Tetragonal Mg8Bi4C4As3P from first principles

This crystal was modelled from Mg2BiCP (P4mm; itself a randomly generated crystal) by replacing 75% of the P by As in an ordered pattern.

Structure relaxed by PBEsol in the program VASP. Relaxed separately: the machine-learned potential PET-OMAD-S.

Computing times, on virtual CPUs of a shared server
Method | k-points | One run
PBEsol (VASP) | 3×3×3 | 7.5 min on 1 CPU
PET-OMAD-S | n/a | 2.7 s on 1 CPU
One run is the wall time to compute the 20-atom cell from scratch, at fixed geometry with those k-points, plus any analysis of its bands, orbitals and charges, which differs between methods.

The formation energy's elemental references include diamond-cubic C and orthorhombic P.

Formation energy (eV/atom): PBEsol gives 0.156, PET-OMAD-S gives 0.155
Volume per atom (Å³): PBEsol gives 19.66, PET-OMAD-S gives 19.75
Bulk modulus (GPa): PET-OMAD-S gives 66

At 0 K, PET-OMAD-S finds no imaginary vibration at the zone centre. In PBEsol it is unstable against its elements.

data_Mg8Bi4C4As3P
_symmetry_space_group_name_H-M 'I4mm'
_symmetry_Int_Tables_number 107
_cell_length_a 8.405
_cell_length_b 8.405
_cell_length_c 11.129
_cell_angle_alpha 90
_cell_angle_beta 90
_cell_angle_gamma 90
loop_
_atom_site_label
_atom_site_fract_x
_atom_site_fract_y
_atom_site_fract_z
C1 0.249 0.249 0.2856
Mg1 0 0.2484 0.729
Mg2 0 0.2503 0.2276
As1 0 0.5 0.0525
As2 0 0 0.0506
P1 0 0 0.5647
Bi1 0.2477 0.2477 0.4854

Bi has 3 As at 3.06 to 3.09, 1 C at 2.22 and 1 P at 3.07 Å.